Relaxed structures from a DFT study of an interstitial O2 molecule in amorphous In-Zn oxide (In:Zn = 2:1)

They can include metastable forms and reference structures, such as a clean host or a free molecule. Learned potentials proposed many of the starting structures, and made any amorphous part.

A periodic cell (In48O98Zn24, net moment 2 μB), relaxed in r2SCAN:
170
Lattice="13.0123 0 0 0 13.0123 0 0 0 13.0123" pbc="T T T"
Zn 12.254 5.726 0.018
O 11.631 8.561 0.224
O 3.689 1.36 0.581
In 2.837 12.316 0.636
O 10.597 6.182 0.848
In 4.205 9.368 0.846
In 9.201 2.785 0.912
O 7.769 11.082 0.928
Zn 5.737 4.849 0.967
O 2.721 7.913 0.959
O 0.868 5.503 1.114
O 7.142 6.223 1.137
Zn 7.334 0.104 1.195
Zn 9.703 11.014 1.202
Zn 1.238 9.309 1.396
O 0.2 12.111 1.413
In 12.143 0.997 1.589
O 0.934 2.261 1.567
In 7.476 8.932 1.603
O 11.188 2.904 1.687
O 3.948 5.487 1.67
O 2.781 10.556 1.863
O 10.438 12.662 2.176
O 8.181 1.403 2.342
O 5.612 3.172 2.345
In 12.974 4.037 2.3
O 10.783 9.791 2.306
O 5.693 12.661 2.313
In 4.56 1.321 2.549
In 11.114 7.364 2.46
O 5.458 9.138 2.549
O 8.648 4.033 2.55
In 2.187 6.696 2.629
O 0.341 7.956 2.551
O 2.762 0.134 2.726
O 8.881 7.812 2.84
In 12.039 11.427 2.998
In 7.96 5.936 3.091
Zn 5.927 11.044 3.22
Zn 7.267 2.774 3.346
Zn 10.408 3.756 3.439
O 11.544 5.345 3.422
In 4.387 4.427 3.544
Zn 9.383 0.558 3.634
O 7.692 10.236 3.633
O 12.592 0.554 3.759
In 1.541 1.471 3.836
In 2.689 11.413 3.859
O 6.115 5.577 4.007
O 0.789 10.552 3.974
O 0.433 3.224 4.139
O 2.559 5.281 4.103
In 9.688 9.487 4.108
O 3.663 2.41 4.194
Zn 4.552 8.696 4.238
O 2.681 7.97 4.338
O 11.217 8.033 4.475
O 10.14 2.234 4.62
In 0.449 8.395 4.615
O 4.445 10.662 4.671
O 11.186 11.01 4.87
O 8.862 5.621 5.024
O 7.015 2.615 5.23
O 8.552 12.596 5.156
Zn 0.927 4.625 5.263
Zn 11.859 1.581 5.371
Zn 7.463 10.845 5.446
O 1.819 12.948 5.402
In 11.002 6.221 5.547
O 0.154 6.505 5.666
O 5.133 7.565 5.796
In 0.092 11.551 5.785
O 5.467 0.169 5.867
In 3.289 6.42 5.866
In 4.891 2.295 5.967
In 8.966 3.642 5.991
In 6.548 5.821 6.031
O 9.041 9.804 6.062
O 4.663 4.585 6.229
O 10.922 4.359 6.435
O 0.498 9.44 6.386
In 7.428 0.786 6.528
Zn 4.832 11.52 6.485
In 9.999 11.763 6.535
O 0.173 2.298 6.708
O 1.965 5.014 6.796
O 11.734 12.97 6.753
O 6.567 10.49 7.121
In 1.537 0.793 7.4
O 8.838 2.146 7.394
O 7.633 4.678 7.383
O 10.841 7.434 7.447
O 3.253 2.038 7.515
Zn 0.895 6.549 7.545
O 7.409 7.408 7.481
O 2.709 7.573 7.594
In 5.551 8.675 7.551
Zn 12.057 8.995 7.598
Zn 3.236 3.996 7.747
In 9.144 8.598 7.691
O 4.031 10.271 7.742
O 1.039 11.619 7.701
O 5.964 1.946 7.779
In 12.078 3.555 7.895
In 2.02 9.635 7.859
O 10.973 10.505 8.004
O 8.542 12.528 7.951
Zn 7.237 3.123 8.547
O 12.981 5.239 8.756
O 0.308 8.091 8.82
In 12.161 12.048 8.781
In 4.555 1.072 9.033
Zn 9.494 1.3 8.952
In 7.756 5.995 9.099
In 7.426 11.148 9.075
O 0.445 0.787 9.25
O 5.231 7.467 9.178
O 3.125 12.576 9.276
O 3.078 4.949 9.434
O 9.773 5.644 9.498
In 11.539 6.732 9.51
O 8.599 9.403 9.481
O 10.985 2.896 9.555
O 5.85 12.517 9.644
In 3.225 7.141 9.675
O 10.733 0.171 9.93
O 6.515 4.461 9.89
O 2.627 9.333 9.937
In 4.138 10.905 9.994
O 7.99 2.042 10.093
O 5.961 9.952 10.366
O 0.166 11.184 10.427
Zn 1.613 12.649 10.372
In 1.111 4.804 10.563
O 11.421 8.495 10.629
In 12.206 1.64 10.693
O 4.296 2.236 10.688
In 4.61 4.338 10.85
Zn 10.372 4.313 10.77
In 0.614 8.985 10.786
Zn 7.118 0.556 10.86
O 7.756 6.872 11.01
O 1.632 6.848 11.136
In 6.018 7.92 11.119
O 8.161 11.705 11.054
O 12.049 5.356 11.225
O 0.599 2.944 11.341
In 9.679 9.427 11.272
Zn 7.526 3.499 11.353
O 4.474 6.491 11.555
In 9.818 12.825 11.802
O 2.769 4.21 12.095
O 1.575 0.153 12.218
In 6.399 11.084 12.24
O 9.094 4.24 12.278
Zn 5.148 1.787 12.396
O 4.148 11.049 12.396
O 10.643 10.989 12.412
O 6.206 0.182 12.533
O 11.734 0.629 12.481
O 5.924 3.619 12.495
In 12.756 11.639 12.462
O 0.954 9.927 12.639
O 8.695 1.226 12.708
In 2.006 2.315 12.736
In 8.764 6.384 12.8
In 2.852 6.122 12.875
O 12.593 7.874 12.926
O 6.045 9.006 12.936
O 8.875 8.53 12.972

A periodic cell (In48O98Zn24, net moment 2 μB), relaxed in HSE06:
170
Lattice="13.0123 0 0 0 13.0123 0 0 0 13.0123" pbc="T T T"
Zn 12.232 5.685 0.041
O 11.663 8.589 0.247
O 3.688 1.372 0.578
In 2.9 12.325 0.613
O 10.589 6.217 0.849
In 9.198 2.78 0.913
In 4.213 9.364 0.854
O 7.755 11.068 0.931
Zn 5.733 4.849 0.964
O 2.734 7.906 0.962
O 0.853 5.485 1.138
Zn 7.326 0.116 1.181
O 7.145 6.218 1.15
Zn 9.702 11.031 1.203
Zn 1.253 9.314 1.384
O 0.138 12.097 1.42
O 0.907 2.25 1.547
In 12.12 0.986 1.577
In 7.478 8.931 1.591
O 11.181 2.9 1.681
O 3.94 5.488 1.672
O 2.786 10.572 1.84
O 10.424 12.675 2.187
O 8.168 1.416 2.339
O 5.599 3.176 2.346
In 12.97 4.012 2.308
O 10.757 9.806 2.329
O 5.68 12.678 2.308
In 4.554 1.331 2.546
O 8.636 4.044 2.527
In 11.108 7.332 2.491
O 5.463 9.142 2.545
In 2.179 6.692 2.623
O 0.344 7.955 2.556
O 2.76 0.141 2.715
O 8.86 7.81 2.842
In 12.009 11.436 3.015
In 7.95 5.936 3.104
Zn 5.935 11.051 3.205
Zn 7.26 2.789 3.346
Zn 10.382 3.777 3.429
O 11.564 5.333 3.418
In 4.388 4.426 3.54
Zn 9.369 0.579 3.639
O 12.575 0.576 3.742
O 7.686 10.239 3.656
In 1.523 1.451 3.815
In 2.671 11.418 3.83
O 6.125 5.55 4.034
O 0.785 10.562 3.976
O 0.491 3.226 4.125
O 2.586 5.3 4.104
In 9.678 9.481 4.108
O 3.689 2.407 4.196
Zn 4.539 8.707 4.238
O 2.673 7.965 4.332
O 11.206 8.021 4.474
O 10.133 2.262 4.629
In 0.449 8.398 4.611
O 4.416 10.675 4.649
O 11.199 11.001 4.886
O 8.91 5.588 4.992
O 7.012 2.609 5.234
O 8.574 12.605 5.176
Zn 0.942 4.639 5.252
Zn 11.848 1.576 5.372
O 1.79 12.963 5.388
Zn 7.494 10.855 5.469
In 11.002 6.22 5.56
O 0.146 6.512 5.663
O 5.121 7.554 5.806
In 0.098 11.536 5.793
O 5.494 0.156 5.882
In 3.276 6.429 5.869
In 4.897 2.27 5.963
In 8.968 3.645 6
In 6.498 5.788 6.059
O 9.066 9.793 6.07
O 4.652 4.579 6.247
O 0.51 9.431 6.384
In 7.437 0.788 6.535
O 10.907 4.38 6.471
Zn 4.844 11.496 6.466
In 10.017 11.761 6.542
O 0.14 2.323 6.723
O 11.752 12.967 6.742
O 1.969 5.023 6.793
O 6.576 10.456 7.131
In 1.5 0.82 7.369
O 8.822 2.152 7.398
O 7.636 4.686 7.377
O 3.241 2.014 7.51
Zn 0.888 6.549 7.546
O 7.394 7.39 7.51
O 10.825 7.444 7.456
O 2.696 7.571 7.599
In 5.547 8.663 7.551
Zn 12.051 8.996 7.592
Zn 3.233 3.988 7.742
In 9.119 8.58 7.686
O 4.034 10.254 7.732
O 1.059 11.625 7.689
O 5.946 1.943 7.773
In 12.069 3.583 7.91
In 2.029 9.635 7.851
O 8.546 12.517 7.938
O 11.012 10.533 7.996
Zn 7.215 3.118 8.545
O 12.983 5.246 8.773
O 0.295 8.096 8.829
In 12.181 12.059 8.776
In 4.549 1.052 9.023
Zn 9.493 1.323 8.961
In 7.778 5.978 9.109
In 7.443 11.145 9.072
O 0.459 0.781 9.239
O 5.194 7.516 9.199
O 3.159 12.549 9.336
O 3.079 4.944 9.439
O 9.787 5.665 9.518
In 11.552 6.742 9.527
O 8.638 9.423 9.471
O 11.005 2.903 9.566
O 5.867 12.509 9.601
In 3.211 7.135 9.676
O 10.745 0.183 9.916
O 6.515 4.469 9.88
O 2.619 9.34 9.922
In 4.164 10.875 9.972
O 7.985 2.046 10.101
O 5.978 9.956 10.385
O 0.158 11.199 10.431
Zn 1.617 12.646 10.378
In 1.12 4.803 10.572
O 11.427 8.491 10.648
In 12.223 1.635 10.678
O 4.34 2.242 10.656
Zn 7.112 0.537 10.831
In 4.609 4.336 10.845
Zn 10.386 4.324 10.781
In 0.613 9.016 10.763
O 7.736 6.856 11.013
O 8.163 11.716 11.048
O 1.649 6.837 11.137
In 6.013 7.913 11.125
O 12.068 5.348 11.237
O 0.632 2.925 11.306
In 9.689 9.426 11.274
Zn 7.522 3.51 11.351
O 4.478 6.477 11.554
In 9.83 12.83 11.776
O 2.767 4.204 12.106
O 1.594 0.138 12.238
In 6.41 11.082 12.241
O 9.092 4.244 12.286
Zn 5.143 1.792 12.383
O 4.176 11.037 12.416
O 10.632 11 12.404
O 6.208 0.183 12.514
O 11.749 0.628 12.458
O 5.916 3.628 12.484
In 12.758 11.639 12.468
O 0.92 9.912 12.625
O 8.73 1.21 12.724
In 1.99 2.312 12.745
In 8.747 6.388 12.81
In 2.865 6.118 12.871
O 12.549 7.868 12.919
O 8.861 8.526 12.949
O 6.039 8.994 12.936

A periodic cell (In48O98Zn24, charge -1, net moment 1 μB), relaxed in r2SCAN:
170
Lattice="13.0123 0 0 0 13.0123 0 0 0 13.0123" pbc="T T T"
O 3.744 1.355 0.615
Zn 5.73 5.359 0.567
O 10.834 6.56 0.595
In 2.951 12.337 0.635
In 9.192 2.788 0.876
O 2.758 7.928 0.933
In 4.248 9.365 0.887
O 7.769 11.063 0.977
O 0.976 5.574 1.05
O 7.22 6.477 1.122
Zn 9.712 10.936 1.195
Zn 7.257 13.008 1.344
Zn 1.252 9.293 1.396
O 0.223 12.122 1.432
O 0.939 2.297 1.516
In 12.151 1.015 1.595
O 4.024 5.547 1.635
In 7.502 8.842 1.584
O 11.17 2.914 1.664
O 2.784 10.557 1.826
O 10.447 12.652 2.147
In 12.956 4.079 2.187
O 8.184 1.361 2.295
O 5.605 2.945 2.343
O 10.835 9.775 2.308
O 5.575 12.479 2.319
O 8.555 4.063 2.385
In 11.213 7.504 2.37
O 0.401 7.952 2.538
In 2.225 6.696 2.619
O 5.48 9.046 2.592
O 2.731 0.122 2.726
In 4.561 1.207 2.655
O 9.018 7.778 2.713
In 12.045 11.429 2.99
In 7.945 5.969 3.099
O 11.656 5.431 3.216
Zn 7.285 2.789 3.316
In 4.428 4.346 3.34
Zn 5.967 10.92 3.281
Zn 10.333 3.925 3.383
Zn 9.428 0.588 3.611
O 12.607 0.569 3.744
O 7.735 10.188 3.694
In 1.542 1.492 3.836
In 2.699 11.4 3.852
O 6.146 5.353 4.032
O 0.809 10.548 3.977
O 0.425 3.248 4.05
O 2.65 5.24 4.06
O 3.628 2.396 4.235
In 9.715 9.432 4.165
O 2.686 7.951 4.33
Zn 4.565 8.654 4.3
O 10.183 2.272 4.547
O 11.323 8.057 4.465
In 0.486 8.412 4.609
O 9.279 5.252 4.656
O 4.427 10.62 4.698
O 11.211 11.041 4.867
O 7.552 7.337 5.002
O 7.03 2.586 5.217
Zn 0.973 4.557 5.236
O 8.585 12.639 5.151
Zn 11.886 1.638 5.326
O 8.743 7.68 5.442
O 1.831 12.952 5.391
In 11.084 6.203 5.463
Zn 7.52 10.88 5.488
O 0.216 6.481 5.612
In 3.241 6.373 5.842
In 0.097 11.568 5.786
O 5.465 0.158 5.86
O 5.035 7.528 5.898
In 4.893 2.308 5.974
In 9.064 3.603 5.969
In 6.394 5.77 6.098
O 9.13 9.973 6.162
O 4.645 4.555 6.39
O 0.502 9.452 6.396
In 7.437 0.806 6.509
O 11.004 4.388 6.483
Zn 4.861 11.499 6.495
In 10.054 11.849 6.562
O 11.785 0.033 6.741
O 0.241 2.337 6.665
O 1.963 4.972 6.791
O 6.57 10.463 7.138
O 7.744 4.751 7.295
In 1.565 0.811 7.384
O 8.869 2.159 7.397
Zn 0.851 6.53 7.496
O 10.845 7.438 7.452
O 2.616 7.593 7.543
O 3.277 2.034 7.576
In 9.068 8.542 7.627
Zn 12.029 8.997 7.571
In 5.506 8.667 7.653
O 1.08 11.657 7.694
O 5.982 1.952 7.77
Zn 3.243 3.994 7.796
O 7.279 7.453 7.782
O 4.031 10.272 7.779
In 12.134 3.534 7.917
In 2.003 9.689 7.866
O 11.098 10.584 8.004
O 8.548 12.57 7.958
Zn 7.268 3.162 8.474
O 0.038 5.222 8.757
O 0.27 8.073 8.845
In 12.221 12.092 8.807
Zn 9.48 1.3 8.98
In 4.61 1.078 9.083
In 7.858 5.957 9.143
In 7.474 11.161 9.085
O 0.479 0.804 9.251
O 5.029 7.521 9.329
O 3.172 12.58 9.316
O 8.754 9.486 9.437
O 3.112 4.983 9.471
O 9.849 5.605 9.527
In 11.583 6.717 9.494
O 11.033 2.912 9.585
In 3.043 7.186 9.586
O 5.89 12.518 9.696
O 6.555 4.469 9.844
O 10.748 0.18 9.941
O 7.953 2.073 10.028
O 2.554 9.372 9.951
In 4.168 10.896 10.024
O 6.015 9.939 10.35
Zn 1.647 12.665 10.39
O 0.205 11.194 10.473
In 1.162 4.748 10.568
In 12.218 1.629 10.714
O 4.423 2.227 10.766
Zn 10.477 4.324 10.844
O 11.464 8.334 10.835
In 0.534 8.976 10.809
Zn 7.15 0.606 10.923
In 4.675 4.328 10.854
O 7.805 6.909 11.014
In 6.036 7.905 11.143
O 8.178 11.747 11.076
O 12.171 5.348 11.218
O 1.675 6.836 11.173
O 0.693 2.868 11.292
Zn 7.614 3.509 11.34
In 9.761 9.436 11.254
In 9.846 12.834 11.838
O 4.773 6.311 11.899
O 2.811 4.19 12.088
O 1.625 0.111 12.245
In 6.448 11.095 12.244
O 9.148 4.349 12.284
O 4.18 11.038 12.373
O 10.658 10.997 12.416
O 11.773 0.615 12.495
O 8.781 1.406 12.484
O 6.041 3.712 12.527
In 12.765 11.609 12.509
O 6.27 0.209 12.621
Zn 5.273 1.895 12.561
In 2.069 2.283 12.73
O 0.538 9.676 12.735
In 8.898 6.495 12.777
In 2.87 6.112 12.867
Zn 12.488 6.074 12.908
O 8.882 8.638 12.933
O 6.052 9.031 12.937

A periodic cell (In48O98Zn24, charge -1, net moment 1 μB), relaxed in HSE06:
170
Lattice="13.0123 0 0 0 13.0123 0 0 0 13.0123" pbc="T T T"
O 3.727 1.357 0.602
Zn 5.723 5.36 0.559
O 10.825 6.591 0.6
In 2.993 12.335 0.607
In 9.191 2.781 0.883
O 2.77 7.918 0.936
In 4.251 9.358 0.891
O 7.751 11.043 0.986
O 0.971 5.572 1.062
O 7.229 6.464 1.122
Zn 9.704 10.962 1.21
Zn 7.243 0.01 1.329
Zn 1.256 9.282 1.373
O 0.164 12.109 1.434
O 0.903 2.299 1.477
In 12.135 1.007 1.581
O 4.015 5.54 1.633
In 7.498 8.824 1.561
O 11.162 2.902 1.664
O 2.786 10.565 1.8
In 12.946 4.068 2.179
O 10.436 12.658 2.164
O 8.172 1.365 2.302
O 5.581 2.941 2.349
O 10.808 9.78 2.334
O 5.565 12.5 2.325
O 8.553 4.06 2.381
In 11.196 7.505 2.382
O 0.398 7.955 2.543
In 4.54 1.212 2.642
In 2.221 6.696 2.613
O 5.485 9.051 2.585
O 2.719 0.122 2.713
O 8.989 7.78 2.723
In 12.023 11.438 3.007
In 7.948 5.957 3.093
O 11.655 5.422 3.202
Zn 7.268 2.792 3.313
In 4.422 4.344 3.337
Zn 5.978 10.925 3.262
Zn 10.327 3.926 3.386
Zn 9.414 0.606 3.621
O 12.596 0.592 3.723
O 7.729 10.204 3.733
In 1.53 1.478 3.826
In 2.684 11.398 3.818
O 0.481 3.259 4.021
O 6.148 5.34 4.012
O 0.807 10.554 3.98
O 2.674 5.263 4.057
O 3.635 2.378 4.234
In 9.696 9.43 4.175
O 2.683 7.944 4.327
Zn 4.557 8.663 4.303
O 11.305 8.047 4.462
O 10.177 2.29 4.569
In 0.479 8.412 4.603
O 9.278 5.253 4.654
O 4.401 10.629 4.68
O 11.23 11.038 4.88
O 7.559 7.299 5.033
O 7.021 2.586 5.222
Zn 0.988 4.578 5.212
O 8.606 12.659 5.181
Zn 11.875 1.619 5.328
O 1.798 12.967 5.384
In 11.074 6.207 5.468
O 8.708 7.688 5.463
Zn 7.549 10.899 5.522
O 0.2 6.486 5.606
In 3.238 6.384 5.844
In 0.107 11.547 5.796
O 5.49 0.147 5.886
O 5.041 7.508 5.913
In 4.89 2.279 5.968
In 9.055 3.617 5.977
In 6.366 5.717 6.068
O 9.159 9.976 6.176
O 4.633 4.528 6.368
O 0.529 9.438 6.391
In 7.443 0.819 6.521
O 10.971 4.421 6.512
Zn 4.876 11.473 6.484
In 10.071 11.851 6.568
O 11.806 0.022 6.735
O 0.199 2.359 6.678
O 1.969 4.984 6.778
O 6.585 10.449 7.16
O 7.722 4.77 7.289
In 1.523 0.833 7.356
O 8.847 2.183 7.406
Zn 0.849 6.526 7.492
O 10.839 7.455 7.465
O 3.258 2.007 7.57
O 2.611 7.586 7.551
Zn 12.048 8.995 7.567
In 9.088 8.578 7.659
In 5.535 8.652 7.655
O 1.1 11.652 7.686
O 5.96 1.954 7.769
Zn 3.234 3.982 7.781
O 7.319 7.496 7.845
O 4.048 10.243 7.775
In 12.113 3.566 7.92
In 2.026 9.688 7.858
O 11.134 10.595 7.988
O 8.559 12.573 7.955
Zn 7.244 3.162 8.484
O 0.041 5.223 8.765
In 12.237 12.089 8.805
O 0.267 8.067 8.856
Zn 9.468 1.309 8.984
In 4.601 1.056 9.072
In 7.874 5.959 9.141
In 7.492 11.172 9.096
O 0.49 0.783 9.241
O 5.016 7.56 9.346
O 3.204 12.546 9.373
O 3.12 4.976 9.466
O 9.859 5.628 9.546
In 11.596 6.722 9.503
O 8.806 9.536 9.461
O 11.056 2.919 9.593
In 3.045 7.18 9.582
O 5.904 12.515 9.663
O 6.56 4.487 9.839
O 10.762 0.189 9.925
O 2.549 9.373 9.938
O 7.955 2.079 10.048
In 4.195 10.865 10.015
O 6.035 9.944 10.373
Zn 1.649 12.647 10.392
O 0.191 11.195 10.479
In 1.174 4.747 10.569
In 12.236 1.623 10.694
O 4.457 2.235 10.729
In 4.676 4.326 10.848
O 11.48 8.334 10.839
In 0.538 8.993 10.793
Zn 7.139 0.596 10.912
Zn 10.495 4.337 10.851
O 7.794 6.888 11.021
In 6.042 7.896 11.147
O 8.17 11.776 11.082
O 0.723 2.851 11.245
O 12.195 5.351 11.228
O 1.703 6.822 11.169
Zn 7.608 3.528 11.341
In 9.79 9.427 11.277
In 9.857 12.844 11.809
O 4.768 6.304 11.894
O 2.806 4.18 12.087
In 6.458 11.09 12.249
O 1.633 0.089 12.256
O 9.155 4.345 12.29
O 4.204 11.023 12.385
O 10.644 11.012 12.42
O 11.784 0.615 12.469
O 8.797 1.379 12.522
Zn 5.253 1.895 12.54
O 6.029 3.712 12.515
In 12.758 11.604 12.512
O 6.255 0.206 12.612
In 2.046 2.276 12.727
O 0.532 9.673 12.717
In 8.894 6.485 12.776
In 2.874 6.098 12.867
Zn 12.481 6.097 12.916
O 8.87 8.62 12.916
O 6.043 9.015 12.935

A periodic cell (In48O98Zn24, charge -2), relaxed in r2SCAN:
170
Lattice="13.0123 0 0 0 13.0123 0 0 0 13.0123" pbc="T T T"
O 3.775 1.398 0.587
O 10.816 6.592 0.568
In 3.024 12.364 0.626
In 9.185 2.768 0.882
O 2.768 7.939 0.947
In 4.25 9.371 0.868
O 7.774 11.088 0.947
Zn 5.848 4.931 0.956
O 0.979 5.588 1.039
Zn 7.334 0.082 1.209
O 7.174 6.377 1.171
Zn 9.711 10.962 1.216
Zn 1.269 9.338 1.421
O 0.188 12.114 1.446
O 0.942 2.3 1.525
In 12.139 1.009 1.603
In 7.5 8.867 1.587
O 11.169 2.909 1.652
O 4.027 5.526 1.652
O 2.805 10.592 1.818
In 12.964 4.09 2.179
O 10.43 12.673 2.17
O 8.133 1.411 2.344
O 5.606 3.129 2.275
O 8.535 4.105 2.329
O 10.804 9.793 2.333
O 5.626 12.57 2.257
In 11.227 7.519 2.353
O 0.41 7.983 2.531
In 4.623 1.301 2.59
In 2.206 6.725 2.621
O 5.486 9.107 2.573
O 2.79 0.171 2.71
O 9.027 7.8 2.672
In 12.021 11.426 3.018
O 11.675 5.447 3.16
In 7.962 6.021 3.187
Zn 5.988 11 3.226
Zn 7.277 2.89 3.324
Zn 10.343 3.927 3.35
In 4.371 4.395 3.452
Zn 9.396 0.617 3.618
O 12.626 0.585 3.736
O 7.744 10.228 3.654
In 1.555 1.514 3.804
In 2.708 11.446 3.838
O 0.447 3.268 4.05
O 6.132 5.331 4.037
O 0.831 10.566 3.976
O 2.586 5.288 4.081
O 3.689 2.421 4.203
In 9.669 9.358 4.215
O 2.683 7.98 4.338
Zn 4.567 8.699 4.274
O 11.367 8.081 4.43
O 10.205 2.264 4.55
O 9.325 5.131 4.598
In 0.485 8.419 4.622
O 4.449 10.671 4.664
O 11.246 11.043 4.904
O 7.663 7.274 5
O 7.02 2.581 5.207
Zn 0.885 4.635 5.232
O 8.581 12.67 5.16
Zn 11.906 1.642 5.322
O 1.842 12.986 5.376
In 10.962 6.282 5.508
O 8.999 7.572 5.495
Zn 7.518 10.909 5.454
O 0.154 6.504 5.653
O 5.026 7.558 5.845
In 0.127 11.566 5.796
O 5.454 0.184 5.892
In 3.239 6.403 5.873
In 4.923 2.344 5.979
In 9.086 3.588 5.975
In 6.461 5.844 6.08
O 9.118 10.058 6.17
O 4.655 4.593 6.37
O 0.515 9.459 6.41
In 7.432 0.805 6.525
O 10.991 4.437 6.509
Zn 4.841 11.516 6.486
In 10.078 11.884 6.56
O 11.823 0.058 6.748
O 0.236 2.368 6.676
O 1.943 4.984 6.777
O 6.558 10.48 7.104
O 7.758 4.738 7.296
In 1.556 0.837 7.369
O 8.87 2.157 7.408
O 3.286 2.042 7.546
Zn 0.863 6.56 7.521
O 10.877 7.474 7.505
In 9.033 8.504 7.503
O 2.645 7.565 7.618
In 5.5 8.686 7.58
Zn 12.024 9.046 7.598
O 7.254 7.42 7.735
O 1.116 11.669 7.697
O 6.004 1.978 7.781
Zn 3.229 4.01 7.769
O 4.012 10.283 7.761
In 12.139 3.582 7.917
In 1.995 9.643 7.914
O 11.108 10.634 8.026
O 8.564 12.585 7.971
Zn 7.306 3.163 8.489
O 0.031 5.266 8.772
In 12.268 12.105 8.815
O 0.291 8.151 8.853
In 4.613 1.069 9.04
Zn 9.508 1.296 8.974
In 7.51 11.115 9.043
In 7.847 5.968 9.13
O 0.516 0.821 9.267
O 5.09 7.585 9.257
O 8.756 9.408 9.385
O 3.194 12.579 9.355
O 3.079 4.961 9.458
O 9.835 5.62 9.536
In 11.57 6.744 9.504
O 11.046 2.921 9.58
O 5.921 12.511 9.605
In 3.149 7.161 9.709
O 6.542 4.463 9.83
O 10.777 0.192 9.941
O 2.601 9.36 9.996
In 4.192 10.883 10
O 8.013 2.073 10.087
O 6.042 9.955 10.359
Zn 1.67 12.676 10.42
O 0.238 11.206 10.492
In 1.15 4.778 10.579
In 12.235 1.644 10.714
O 4.398 2.249 10.697
Zn 7.157 0.557 10.84
Zn 10.471 4.334 10.84
In 4.653 4.356 10.845
In 0.568 8.95 10.84
O 11.476 8.344 10.853
O 7.75 6.815 11.049
O 8.207 11.712 11.031
In 6.039 7.905 11.121
O 12.148 5.348 11.224
O 1.617 6.845 11.2
In 9.748 9.419 11.233
O 0.682 2.899 11.318
Zn 7.593 3.56 11.319
O 4.512 6.458 11.582
In 9.86 12.811 11.811
O 2.822 4.191 12.101
In 6.472 11.07 12.227
O 1.647 0.13 12.276
O 9.144 4.297 12.285
Zn 5.252 1.85 12.428
O 4.199 11.036 12.372
O 10.656 10.978 12.418
O 6.232 0.18 12.521
O 11.773 0.62 12.489
O 6.008 3.686 12.486
In 12.764 11.601 12.519
O 8.716 1.217 12.674
In 2.064 2.301 12.741
In 8.843 6.46 12.833
O 0.544 9.677 12.753
In 2.899 6.11 12.895
Zn 12.483 6.101 12.902
O 8.823 8.613 12.891
O 6.052 9.008 12.93
